Relaxed point defects in PAs3B4 (P-43m)

Each is one defect in a periodic cell, named by the atoms that it adds and removes. Nearby atoms may have rearranged, and its site needn't be the most stable one. Unless it was free, the lattice is the bulk crystal's, which may come from another functional.

One interstitial As atom (As28B36P9, charge -3), loosely relaxed in r2SCAN:
73
Lattice="0 9.4422 4.7211 9.4422 -4.7211 0 4.7211 0 -9.4422" pbc="T T T"
P 4.742 -0.005 -9.426
B 5.844 1.168 -8.282
B 7.962 -1.37 -8.004
As 11.837 0.025 -7.09
As 4.706 2.368 -7.068
As 9.416 -2.364 -7.046
As 6.898 -0.052 -6.83
B 10.592 -1.127 -5.897
B 8.281 1.123 -5.858
B 13.013 1.153 -5.857
B 5.858 3.58 -5.864
B 10.552 3.566 -5.88
B 3.548 1.15 -5.844
B 5.722 -1.203 -5.725
As 11.781 -2.351 -4.718
P 4.642 -0.012 -4.654
P 9.47 0.004 -4.744
As 7.093 2.363 -4.728
As 11.789 2.375 -4.728
P 4.68 4.7 -4.705
P 9.434 4.73 -4.713
As 6.996 7.002 -4.657
B 10.582 -3.55 -3.574
B 8.341 -1.15 -3.635
B 5.858 1.143 -3.582
B 10.583 1.174 -3.583
B 3.534 3.577 -3.593
B 8.28 3.586 -3.565
B 12.995 3.574 -3.572
B 10.564 5.889 -3.573
B 5.786 5.81 -3.549
As 9.437 -2.343 -2.358
As 2.361 -0.04 -2.385
As 7.175 0.003 -2.441
As 11.765 0.009 -2.372
As 4.723 2.405 -2.4
As 9.442 2.388 -2.365
As 11.788 4.736 -2.352
As 7.059 4.726 -2.34
As 4.676 7.06 -2.333
B 3.905 0.854 -1.466
B 6.085 -1.282 -1.28
B 10.466 -1.018 -1.152
B 8.268 1.207 -1.155
B 3.525 5.842 -1.155
B 8.318 -3.604 -1.137
B 5.827 3.601 -1.141
B 10.571 3.587 -1.134
B 8.285 5.853 -1.127
P 5.392 0.218 -0.438
As 7.144 -2.405 0.006
P 9.381 0.068 -0.002
As 7.155 2.483 0.007
As 2.205 2.577 -0.012
P 4.69 4.724 0.001
P 9.455 4.759 0.033
As 2.335 7.06 -0.01
As 7.054 7.06 0.037
As 3.449 0.347 0.488
B 8.29 -1.129 1.145
B 6.056 1.237 1.137
B 3.512 3.616 1.15
B 8.334 3.638 1.173
B 5.837 5.84 1.174
B 1.119 5.881 1.158
B 3.515 8.247 1.158
As 4.694 2.319 2.298
As 9.441 2.386 2.377
As 7.071 4.722 2.382
As 2.359 4.751 2.393
As 4.722 7.075 2.388
B 3.555 5.894 3.627
B 1.164 8.283 3.617

One interstitial As atom (As28B36P9, charge +2, atomic moments summing to 0.5 μB), loosely relaxed in r2SCAN:
73
Lattice="0 9.4422 4.7211 9.4422 -4.7211 0 4.7211 0 -9.4422" pbc="T T T"
B 8.332 -1.142 -8.293
B 6.197 1.345 -8.107
As 9.437 -2.354 -7.055
As 11.803 0.001 -7.077
As 4.716 2.349 -7.096
As 9.43 2.356 -7.084
As 7.216 0.014 -6.985
B 10.605 -1.154 -5.856
B 5.9 -1.127 -5.912
B 3.58 1.118 -5.878
B 10.573 3.53 -5.88
B 5.882 3.564 -5.876
B 8.364 1.143 -5.794
B 13.029 1.142 -5.848
P 4.769 -0.004 -4.767
As 11.808 -2.37 -4.715
As 7.076 -2.349 -4.731
P 9.449 -0.032 -4.675
As 11.683 2.238 -4.729
As 7.095 2.36 -4.717
P 4.731 4.712 -4.724
P 9.467 4.681 -4.716
P 13.116 4.726 -4.705
As 7.217 6.972 -4.73
B 10.59 -3.597 -3.565
B 8.289 -1.171 -3.557
B 5.889 1.145 -3.589
B 3.585 3.564 -3.575
B 8.295 3.571 -3.566
B 5.884 5.873 -3.6
B 10.558 5.874 -3.551
B 10.541 1.084 -3.53
B 12.72 3.434 -3.435
As 2.491 -0.003 -2.487
As 7.074 0.003 -2.358
As 4.749 2.368 -2.374
As 2.357 4.704 -2.363
As 7.085 4.734 -2.358
As 4.72 7.106 -2.397
As 9.428 -2.389 -2.328
As 9.41 2.345 -2.34
As 11.67 4.725 -2.243
B 7.996 -3.445 -1.275
B 5.802 -1.093 -1.177
B 3.595 1.176 -1.167
B 5.88 3.585 -1.156
B 3.568 5.875 -1.184
B 10.586 -1.155 -1.131
B 8.273 1.143 -1.137
B 10.51 3.552 -1.084
B 8.284 5.876 -1.136
As 6.945 -2.252 0.019
As 1.003 -0.001 -0.02
P 4.708 0.034 -0.006
P 9.436 0.003 -0.002
As 7.072 2.369 0.011
As 2.476 2.484 -0.003
P 9.401 4.727 0.035
P 4.73 4.765 -0.037
As 2.355 7.08 -0.015
B 8.294 -1.151 1.126
B 3.64 3.648 1.135
B 1.152 5.863 1.143
B 5.831 5.903 1.08
B 3.643 8.282 1.053
B 5.871 1.154 1.15
B 8.275 3.594 1.174
As 6.943 4.707 2.268
As 4.719 7.084 2.332
As 9.441 2.367 2.368
As 2.372 4.72 2.357
B 1.482 8.09 3.362
B 3.654 5.796 3.557

One interstitial B atom (As27B37P9, charge +2, atomic moments summing to 0.6 μB), loosely relaxed in r2SCAN:
73
Lattice="0 9.4422 4.7211 9.4422 -4.7211 0 4.7211 0 -9.4422" pbc="T T T"
B 5.938 1.084 -8.354
B 8.249 -1.1 -8.334
As 9.445 -2.342 -7.074
As 11.831 -0.011 -7.068
As 4.755 2.356 -7.083
As 9.46 2.369 -7.064
As 7.094 0.01 -6.925
B 10.593 -1.137 -5.872
B 3.585 1.14 -5.881
B 13.016 1.139 -5.862
B 5.886 3.571 -5.866
B 10.604 3.579 -5.861
B 5.829 -1.191 -5.836
B 8.324 1.183 -5.814
As 7.093 -2.359 -4.706
As 11.812 -2.359 -4.732
P 4.716 0.004 -4.708
P 9.467 0.009 -4.699
As 7.083 2.382 -4.685
As 11.811 2.359 -4.72
P 4.727 4.716 -4.716
P 9.448 4.726 -4.714
As 7.056 7.055 -4.745
B 10.593 -3.565 -3.59
B 8.296 -1.14 -3.573
B 5.861 1.143 -3.555
B 10.597 1.162 -3.565
B 3.566 3.564 -3.565
B 8.298 3.585 -3.556
B 13.005 3.576 -3.571
B 5.864 5.86 -3.561
B 10.586 5.884 -3.578
As 9.441 -2.367 -2.374
As 2.335 -0.027 -2.389
As 7.096 0.01 -2.359
As 9.45 2.37 -2.354
As 2.372 4.734 -2.364
As 7.082 4.726 -2.353
As 11.801 4.731 -2.359
As 4.709 7.077 -2.364
As 4.72 2.368 -2.34
B 8.294 -3.574 -1.156
B 5.896 -1.176 -1.173
B 10.553 -1.122 -1.195
B 8.285 5.882 -1.152
B 3.531 1.101 -1.101
B 8.295 1.157 -1.15
B 5.869 3.574 -1.135
B 10.594 3.577 -1.149
B 3.571 5.87 -1.141
As 7.099 -2.367 0.004
P 4.839 0.006 0.009
P 9.443 0.009 -0.003
As 7.097 2.376 0
As 2.377 2.514 0.013
P 4.743 4.744 0.007
P 9.45 4.726 -0.006
As 2.359 7.083 -0.001
B 2.724 0.347 0.343
B 8.313 -1.16 1.137
B 8.295 3.579 1.141
B 1.15 5.864 1.14
B 3.576 8.283 1.145
B 5.91 1.165 1.172
B 3.613 3.618 1.185
B 5.88 5.872 1.159
As 9.426 2.337 2.339
As 2.364 4.741 2.375
As 7.092 4.719 2.36
As 4.724 7.077 2.359
B 1.119 8.257 3.538
B 3.585 5.869 3.578
P 9.426 4.688 4.69

P in place of one B atom (As27B35P10, charge +2), loosely relaxed in r2SCAN:
72
Lattice="0 9.4422 4.7211 9.4422 -4.7211 0 4.7211 0 -9.4422" pbc="T T T"
B 8.319 -1.178 -8.315
P 5.877 1.155 -8.288
As 9.459 -2.38 -7.076
As 11.788 0.014 -7.077
As 7.2 -0.114 -6.967
As 4.608 2.474 -6.969
B 10.588 -1.153 -5.871
B 13.011 1.148 -5.872
B 10.585 3.571 -5.874
B 5.851 -1.179 -5.845
B 3.543 1.124 -5.845
B 8.32 1.166 -5.843
B 5.889 3.599 -5.845
As 11.79 -2.358 -4.704
P 4.725 -0.002 -4.709
P 9.458 -0.005 -4.704
As 11.788 2.349 -4.729
As 7.086 2.362 -4.71
P 4.722 4.738 -4.708
P 9.442 4.718 -4.724
As 7.083 7.07 -4.721
B 10.582 -3.581 -3.573
B 8.288 -1.15 -3.571
B 5.877 1.142 -3.576
B 10.585 1.151 -3.569
B 12.987 3.543 -3.562
B 3.572 3.572 -3.575
B 8.295 3.572 -3.573
B 5.875 5.869 -3.566
B 10.591 5.859 -3.578
As 9.441 -2.367 -2.37
As 2.36 -0.003 -2.372
As 7.085 -0.001 -2.36
As 11.811 0.016 -2.373
As 4.741 2.366 -2.377
As 9.441 2.361 -2.36
As 7.09 4.721 -2.36
As 11.794 4.715 -2.361
As 4.726 7.073 -2.362
B 8.263 -3.564 -1.176
B 5.868 -1.152 -1.158
B 10.569 -1.127 -1.181
B 3.595 1.127 -1.179
B 8.287 1.148 -1.156
B 5.874 3.572 -1.155
B 10.586 3.564 -1.15
B 3.569 5.872 -1.148
B 8.293 5.861 -1.149
As 2.478 2.477 -0.117
As 7.07 -2.364 -0.003
P 4.735 0.001 -0.002
P 9.442 0.01 -0.005
As 7.084 2.362 -0.008
P 4.74 4.738 -0.008
P 9.443 4.716 -0.002
As 2.362 7.082 -0.003
As 7.093 7.067 0.015
B 8.262 -1.126 1.124
B 5.868 1.155 1.14
B 8.288 3.567 1.139
B 1.149 5.867 1.138
B 5.865 5.873 1.15
B 3.569 8.284 1.146
B 3.598 3.603 1.163
As 9.434 2.346 2.342
As 7.07 4.711 2.345
As 4.73 2.361 2.355
As 2.362 4.736 2.357
As 4.722 7.082 2.36
B 1.158 8.262 3.543
B 3.574 5.868 3.569
P 9.339 4.615 4.616

P in place of one B atom (As27B35P10, charge +1, atomic moments summing to 0.4 μB), loosely relaxed in r2SCAN:
72
Lattice="0 9.4422 4.7211 9.4422 -4.7211 0 4.7211 0 -9.4422" pbc="T T T"
B 8.308 -1.168 -8.313
P 5.816 1.166 -8.312
As 9.456 -2.376 -7.082
As 11.789 0.014 -7.076
As 7.174 -0.083 -6.99
As 4.61 2.53 -6.898
B 10.584 -1.152 -5.873
B 13.012 1.15 -5.872
B 10.582 3.569 -5.876
B 5.852 -1.162 -5.843
B 3.548 1.143 -5.834
B 8.309 1.169 -5.848
B 5.89 3.635 -5.806
As 11.786 -2.357 -4.702
P 4.728 0.005 -4.709
P 9.449 -0.005 -4.709
As 11.784 2.347 -4.731
As 7.089 2.37 -4.707
P 9.445 4.718 -4.722
P 4.726 4.758 -4.69
As 7.082 7.074 -4.724
B 10.581 -3.585 -3.571
B 8.291 -1.155 -3.571
B 5.881 1.145 -3.574
B 10.58 1.146 -3.575
B 12.985 3.533 -3.576
B 3.57 3.576 -3.572
B 8.295 3.575 -3.568
B 5.872 5.889 -3.55
B 10.598 5.859 -3.578
As 9.442 -2.376 -2.364
As 2.364 -0.01 -2.37
As 7.092 -0.005 -2.355
As 11.808 0.016 -2.372
As 4.739 2.364 -2.376
As 9.447 2.362 -2.36
As 7.087 4.724 -2.355
As 11.816 4.722 -2.362
As 4.724 7.09 -2.352
B 8.264 -3.586 -1.184
B 10.575 -1.14 -1.182
B 3.596 1.128 -1.175
B 8.296 1.145 -1.154
B 5.87 3.571 -1.151
B 10.596 3.569 -1.156
B 3.57 5.875 -1.151
B 5.88 -1.157 -1.147
B 8.293 5.865 -1.149
As 2.483 2.467 -0.108
As 7.096 -2.372 0.004
P 4.735 -0.002 -0.001
P 9.449 -0.009 -0.011
As 7.085 2.358 -0.01
P 4.735 4.74 -0.005
P 9.447 4.715 -0.007
As 2.368 7.084 -0.005
As 7.089 7.072 0.013
B 8.273 -1.126 1.144
B 5.865 1.157 1.142
B 8.292 3.562 1.132
B 1.154 5.849 1.12
B 5.864 5.872 1.146
B 3.576 8.286 1.147
B 3.596 3.603 1.16
As 9.442 2.323 2.318
As 7.069 4.707 2.34
As 4.724 2.363 2.355
As 2.365 4.734 2.364
As 4.728 7.082 2.366
B 1.155 8.227 3.51
B 3.575 5.87 3.574
P 9.319 4.534 4.546

As in place of one B atom (As28B35P9, charge +2), loosely relaxed in r2SCAN:
72
Lattice="0 9.4422 4.7211 9.4422 -4.7211 0 4.7211 0 -9.4422" pbc="T T T"
B 8.329 -1.187 -8.312
As 5.882 1.158 -8.285
As 9.466 -2.388 -7.076
As 11.779 0.019 -7.081
As 7.236 -0.146 -6.931
As 4.578 2.51 -6.932
B 10.589 -1.154 -5.869
B 13.007 1.146 -5.874
B 10.58 3.57 -5.877
B 5.855 -1.186 -5.834
B 3.536 1.127 -5.836
B 8.333 1.163 -5.833
B 5.887 3.612 -5.833
As 11.785 -2.359 -4.696
P 4.728 0 -4.707
P 9.465 -0.005 -4.695
As 11.778 2.343 -4.732
As 7.09 2.361 -4.712
P 4.723 4.747 -4.699
P 9.442 4.718 -4.724
As 7.081 7.072 -4.72
B 10.578 -3.583 -3.569
B 8.29 -1.152 -3.569
B 5.883 1.143 -3.579
B 10.584 1.15 -3.568
B 12.977 3.533 -3.569
B 3.572 3.573 -3.574
B 8.295 3.573 -3.573
B 5.875 5.875 -3.559
B 10.595 5.853 -3.578
As 9.439 -2.371 -2.368
As 2.357 -0.003 -2.37
As 7.088 -0.002 -2.359
As 11.811 0.024 -2.378
As 4.75 2.366 -2.385
As 9.441 2.362 -2.36
As 7.091 4.722 -2.36
As 11.797 4.713 -2.363
As 4.726 7.078 -2.361
B 8.25 -3.572 -1.185
B 5.869 -1.152 -1.157
B 10.571 -1.12 -1.191
B 3.605 1.13 -1.188
B 8.288 1.148 -1.157
B 5.876 3.574 -1.156
B 10.587 3.564 -1.15
B 3.57 5.876 -1.149
B 8.294 5.859 -1.148
As 2.513 2.513 -0.15
As 7.07 -2.368 -0.001
P 4.735 0.002 -0.001
P 9.443 0.009 -0.007
As 7.083 2.361 -0.011
P 4.747 4.748 -0.009
P 9.443 4.714 -0.001
As 2.363 7.084 -0.002
As 7.093 7.061 0.022
B 8.255 -1.12 1.126
B 5.864 1.16 1.138
B 8.286 3.565 1.137
B 1.15 5.863 1.133
B 5.863 5.875 1.149
B 3.569 8.287 1.148
B 3.606 3.616 1.158
As 9.432 2.336 2.332
As 7.059 4.709 2.337
As 4.727 2.363 2.352
As 2.361 4.737 2.357
As 4.72 7.084 2.362
B 1.151 8.25 3.532
B 3.573 5.87 3.57
P 9.302 4.578 4.578

As in place of one B atom (As28B35P9, charge +1, atomic moments summing to 0.5 μB), loosely relaxed in r2SCAN:
72
Lattice="0 9.4422 4.7211 9.4422 -4.7211 0 4.7211 0 -9.4422" pbc="T T T"
B 8.323 -1.178 -8.308
As 5.834 1.157 -8.301
As 9.467 -2.385 -7.082
As 11.78 0.019 -7.082
As 7.23 -0.123 -6.942
As 4.567 2.556 -6.876
B 10.586 -1.154 -5.87
B 13.009 1.147 -5.874
B 10.578 3.567 -5.879
B 5.861 -1.172 -5.834
B 3.538 1.139 -5.827
B 8.331 1.165 -5.834
B 5.89 3.634 -5.809
As 11.781 -2.36 -4.693
P 4.731 0.004 -4.709
P 9.459 -0.006 -4.698
As 11.773 2.338 -4.731
As 7.095 2.368 -4.712
P 9.443 4.717 -4.724
P 4.727 4.759 -4.689
As 7.081 7.079 -4.72
B 10.575 -3.584 -3.565
B 8.293 -1.156 -3.568
B 5.889 1.145 -3.58
B 10.581 1.145 -3.573
B 12.971 3.518 -3.578
B 3.572 3.576 -3.572
B 8.295 3.575 -3.569
B 10.601 5.851 -3.578
B 5.873 5.889 -3.549
As 9.439 -2.376 -2.359
As 2.36 -0.006 -2.366
As 7.093 -0.005 -2.356
As 11.809 0.024 -2.375
As 4.749 2.362 -2.384
As 9.447 2.362 -2.36
As 7.089 4.726 -2.356
As 11.814 4.715 -2.363
As 4.727 7.092 -2.352
B 8.243 -3.588 -1.196
B 10.581 -1.131 -1.19
B 3.606 1.132 -1.184
B 8.295 1.145 -1.155
B 5.872 3.574 -1.154
B 10.593 3.569 -1.153
B 3.573 5.878 -1.152
B 5.877 -1.155 -1.148
B 8.294 5.866 -1.148
As 2.526 2.509 -0.141
As 7.089 -2.373 0.002
P 4.735 0 -0.001
P 9.449 -0.008 -0.013
As 7.084 2.359 -0.012
P 4.743 4.749 -0.006
P 9.444 4.714 -0.004
As 2.368 7.085 -0.005
As 7.09 7.066 0.023
B 8.26 -1.118 1.14
B 5.86 1.163 1.141
B 8.288 3.562 1.133
B 1.153 5.85 1.119
B 5.862 5.874 1.145
B 3.574 8.29 1.149
B 3.609 3.62 1.157
As 9.439 2.32 2.316
As 7.054 4.708 2.331
As 4.721 2.367 2.353
As 2.364 4.736 2.361
As 4.725 7.084 2.365
B 1.15 8.227 3.508
B 3.572 5.873 3.574
P 9.256 4.498 4.508

B in place of one As atom (As59B81P20, charge -2), relaxed in r2SCAN:
160
Lattice="4.7211 9.4422 9.4422 9.4422 -4.7211 9.4422 4.7211 9.4422 -9.4422" pbc="T T T"
B 5.877 8.306 -5.871
As 7.036 11.81 -4.768
As 7.08 7.088 -4.724
B 5.873 5.873 -3.573
B 8.298 8.292 -3.567
B 5.876 10.59 -3.585
B 8.272 13.002 -3.593
As 2.358 4.718 -2.355
As 7.082 4.72 -2.361
As 4.717 7.092 -2.373
As 7.08 9.446 -2.365
As 9.433 11.803 -2.371
As 9.452 7.085 -2.35
B 3.575 5.876 -1.153
B 5.872 8.294 -1.153
B 8.289 15.31 -1.152
B 5.87 3.574 -1.148
B 8.296 5.869 -1.149
B 10.614 8.282 -1.126
B 8.298 10.586 -1.149
As 2.317 2.351 0.048
As 7.084 2.361 -0.001
P 4.715 4.718 0.001
P 9.448 4.723 0
P 14.164 4.766 0.045
As 7.08 7.081 -0.001
As 11.846 7.089 0.047
P 9.45 9.437 0.004
As 7.082 11.8 -0.004
As 11.804 11.792 0.003
P 9.442 14.161 -0.002
B 3.561 3.576 1.147
B 8.297 3.574 1.148
B 13.009 3.586 1.149
B 5.867 5.869 1.148
B 10.604 5.866 1.145
B 5.869 10.589 1.147
B 8.298 13.007 1.15
B 10.59 15.315 1.15
B 5.869 1.154 1.151
B 8.296 8.288 1.151
B 10.612 10.567 1.16
B 1.006 1.293 1.293
B 13.157 8.149 1.293
As 2.316 0.048 2.352
As 4.71 2.359 2.362
As 9.455 2.372 2.363
As 7.082 4.721 2.361
As 11.847 4.769 2.369
As 4.707 7.069 2.361
As 9.455 7.081 2.362
B 14.165 7.082 2.361
As 7.079 9.437 2.36
As 11.846 9.393 2.351
As 9.452 11.789 2.359
As 7.086 14.162 2.361
As 11.802 14.163 2.36
As 9.442 16.535 2.358
B 13.158 6.014 3.429
B 15.168 8.148 3.427
B 3.56 1.145 3.577
B 8.3 1.155 3.572
B 5.869 3.57 3.571
B 10.615 3.595 3.563
B 3.548 5.848 3.562
B 8.296 5.873 3.571
B 5.863 8.287 3.571
B 10.603 8.297 3.578
B 8.294 10.588 3.574
B 13.007 10.578 3.572
B 10.592 13.011 3.573
B 8.298 15.316 3.571
B 13.014 15.316 3.573
P 4.719 0.004 4.721
P 9.445 0.002 4.724
As 7.083 2.361 4.723
As 11.807 2.369 4.718
P 4.71 4.717 4.718
P 9.452 4.725 4.718
P 14.163 4.765 4.675
As 7.079 7.081 4.723
As 11.845 7.071 4.673
P 9.444 9.438 4.721
P 14.163 9.396 4.675
As 7.081 11.799 4.723
As 11.804 11.797 4.718
P 9.443 14.162 4.722
P 14.162 14.164 4.721
B 13.026 3.598 5.845
B 10.611 5.882 5.849
B 15.3 10.565 5.844
B 8.297 -1.15 5.877
B 5.873 1.146 5.874
B 10.598 1.153 5.872
B 8.299 3.573 5.872
B 5.863 5.87 5.872
B 8.29 8.297 5.874
B 13.007 8.293 5.857
B 5.866 10.592 5.876
B 10.587 10.593 5.874
B 8.293 13.015 5.874
B 13.013 13.011 5.869
B 15.312 15.311 5.874
As 9.443 -2.36 7.096
As 7.085 -0.003 7.093
As 9.439 2.351 7.091
As 7.08 4.721 7.081
As 11.804 4.724 7.071
As 4.721 7.09 7.092
As 9.449 7.081 7.072
As 14.162 7.081 7.068
As 7.077 9.445 7.092
As 11.803 9.438 7.077
As 16.52 9.439 7.07
As 9.433 11.801 7.092
As 14.167 11.792 7.07
As 16.526 14.167 7.086
B 8.288 -3.572 8.306
B 10.598 -1.148 8.309
B 8.306 1.125 8.319
B 5.87 3.566 8.292
B 10.594 3.574 8.29
B 8.292 5.877 8.292
B 13.015 5.873 8.287
B 5.858 8.318 8.317
B 10.586 8.299 8.293
B 15.31 8.291 8.287
B 8.272 10.603 8.315
B 13.014 10.591 8.289
B 15.312 13.01 8.288
As 11.798 2.357 9.442
P 9.44 4.722 9.439
P 14.16 4.72 9.439
As 7.078 7.093 9.445
As 11.8 7.083 9.439
P 9.434 9.447 9.446
P 14.166 9.443 9.44
As 16.527 11.806 9.444
P 9.441 -0.045 9.488
B 10.597 1.137 10.591
B 8.294 3.569 10.593
B 13.011 3.57 10.59
B 10.585 5.877 10.592
B 8.272 8.317 10.602
B 13.014 8.295 10.59
B 15.315 10.593 10.59
As 11.757 -0.049 11.81
As 9.44 2.348 11.801
As 11.797 4.722 11.801
As 9.431 7.095 11.802
As 14.163 7.081 11.803
As 11.803 9.446 11.804
B 10.587 3.569 13.012
B 13.012 5.87 13.016
B 10.591 8.296 13.017
B 15.314 8.293 13.016
As 11.797 2.351 14.159
P 14.16 4.718 14.165
As 11.802 7.084 14.166
B 13.008 3.568 15.313

B in place of one P atom (As60B81P19, charge -2), relaxed in r2SCAN:
160
Lattice="4.7211 9.4422 9.4422 9.4422 -4.7211 9.4422 4.7211 9.4422 -9.4422" pbc="T T T"
B 5.873 8.292 -5.883
As 7.077 7.084 -4.729
P 4.721 9.442 -4.734
As 7.079 11.802 -4.729
B 5.871 5.87 -3.575
B 8.295 8.288 -3.573
B 5.869 10.589 -3.578
B 8.29 13.013 -3.574
As 7.08 4.72 -2.362
As 4.718 7.081 -2.364
As 9.447 7.077 -2.359
As 7.082 9.441 -2.364
As 9.442 11.802 -2.362
As 7.086 14.169 -2.357
B 5.868 3.571 -1.151
B 3.57 5.869 -1.151
B 5.87 8.292 -1.151
B 8.293 15.325 -1.151
B 8.296 5.866 -1.148
B 10.604 8.278 -1.139
B 8.296 10.588 -1.149
B 0 0.001 0
As 2.326 2.328 0.011
As 7.081 2.36 -0.001
P 4.714 4.714 0
P 9.452 4.721 -0.001
As 11.835 7.047 -0.013
As 7.081 7.079 -0.001
P 4.72 9.442 -0.001
P 9.448 9.435 -0.002
As 7.083 11.802 -0.001
P 9.442 14.173 -0.001
B 1.049 1.051 1.049
B 5.867 1.147 1.147
B 3.557 3.56 1.139
B 8.296 3.574 1.147
B 13.113 3.669 1.051
B 5.866 5.867 1.148
B 8.297 13.017 1.148
B 10.594 15.324 1.15
B 10.603 5.87 1.151
B 8.295 8.291 1.15
B 13.012 8.282 1.15
B 5.872 10.591 1.15
B 10.593 10.589 1.15
As 2.327 0.013 2.327
As 11.835 4.708 2.327
As 14.175 7.049 2.326
As 9.43 16.556 2.327
As 4.714 2.358 2.357
As 9.449 2.362 2.357
As 7.081 4.72 2.361
As 4.719 7.08 2.363
As 9.447 7.077 2.356
As 7.082 9.439 2.362
As 11.806 9.435 2.357
As 9.443 11.802 2.36
As 7.085 14.168 2.358
As 11.798 14.17 2.357
B 3.559 1.139 3.559
B 8.298 1.15 3.571
B 5.866 3.572 3.572
B 10.604 3.583 3.559
B 3.567 5.868 3.573
B 8.293 5.873 3.573
B 13.012 5.872 3.559
B 5.868 8.295 3.577
B 10.59 8.294 3.572
B 15.301 8.281 3.559
B 8.293 10.593 3.574
B 13.013 10.59 3.571
B 10.593 13.017 3.571
B 8.305 15.325 3.558
B 13.017 15.312 3.572
P 4.715 0 4.715
P 9.441 -0.005 4.726
As 7.081 2.36 4.72
As 11.804 2.361 4.713
P 4.721 4.726 4.726
P 9.447 4.72 4.715
As 7.08 7.083 4.727
As 11.805 7.079 4.714
P 4.721 9.442 4.733
P 9.438 9.439 4.725
P 14.166 9.438 4.716
As 7.077 11.798 4.727
As 11.802 11.802 4.72
P 9.439 14.167 4.715
P 14.167 14.166 4.725
B 8.303 -1.161 5.883
B 5.871 1.144 5.87
B 10.594 1.15 5.868
B 8.292 3.577 5.871
B 13.015 3.575 5.865
B 5.86 5.883 5.883
B 10.589 5.876 5.869
B 8.281 8.305 5.884
B 13.013 8.293 5.868
B 5.872 10.593 5.883
B 10.589 10.593 5.87
B 15.312 10.589 5.869
B 8.293 13.016 5.869
B 13.016 13.013 5.871
B 15.325 15.301 5.884
As 9.428 -2.392 7.114
As 7.082 -0.007 7.085
As 11.797 -0.006 7.084
As 9.441 2.36 7.08
As 7.079 4.727 7.085
As 11.801 4.722 7.078
As 4.734 7.114 7.114
As 9.437 7.086 7.084
As 14.166 7.083 7.079
As 7.049 9.43 7.115
As 11.802 9.443 7.081
As 9.434 11.799 7.084
As 14.17 11.806 7.084
As 16.555 14.175 7.115
B 10.592 -1.16 8.291
B 8.295 1.146 8.295
B 5.869 3.575 8.295
B 10.589 3.576 8.294
B 8.281 5.885 8.303
B 13.014 5.872 8.291
B 10.589 8.298 8.295
B 15.315 8.296 8.292
B 8.281 10.594 8.292
B 13.017 10.593 8.291
B 15.325 13.012 8.292
B 8.392 -3.67 8.391
B 5.772 8.393 8.392
P 9.441 -0.01 9.441
As 7.081 2.36 9.441
As 11.8 2.36 9.441
P 9.435 4.727 9.441
As 7.048 7.115 9.429
As 11.802 7.083 9.442
P 9.431 9.442 9.442
P 14.17 9.449 9.443
As 16.557 11.835 9.454
B 10.587 1.146 10.59
B 8.292 3.574 10.593
B 13.013 3.572 10.593
B 10.59 5.872 10.593
B 8.281 8.293 10.593
B 13.018 8.296 10.591
B 15.327 10.604 10.582
As 11.798 -0.005 11.8
As 9.442 2.361 11.803
As 11.802 4.724 11.805
As 9.436 7.086 11.798
As 14.165 7.083 11.805
As 11.801 9.442 11.803
B 10.592 3.571 13.017
B 13.017 5.869 13.02
B 10.592 8.29 13.016
B 15.318 8.296 13.015
As 11.806 2.364 14.17
As 11.803 7.079 14.169
B 13.013 3.57 15.326
